Relaxed crystal structures

RaBrCl (Pnma), relaxed in r2SCAN+rVV10:
{"group": "Pnma", "cell": {"a": 8.057, "b": 5.03, "c": 10.178}, "sites": [["Ra", "4c", 0.2302, 0.25, 0.1102], ["Br", "4c", 0.1449, 0.25, 0.4246], ["Cl", "4c", 0.5222, 0.25, 0.6654]]}

SrICl (Pnma), relaxed in r2SCAN+rVV10:
{"group": "Pnma", "cell": {"a": 7.868, "b": 4.866, "c": 11.107}, "sites": [["Sr", "4c", 0.2178, 0.25, 0.0662], ["I", "4c", 0.1319, 0.25, 0.3733], ["Cl", "4c", 0.4649, 0.25, 0.6222]]}

BaICl (Pnma), relaxed in r2SCAN+rVV10:
{"group": "Pnma", "cell": {"a": 8.239, "b": 5.118, "c": 11.304}, "sites": [["Ba", "4c", 0.2163, 0.25, 0.0776], ["I", "4c", 0.1385, 0.25, 0.3841], ["Cl", "4c", 0.4767, 0.25, 0.6287]]}

RaF2 (Fm-3m), relaxed in r2SCAN+rVV10:
{"group": "Fm-3m", "cell": {"a": 6.356}, "sites": [["Ra", "4a", 0, 0, 0], ["F", "8c", 0.25, 0.25, 0.25]]}
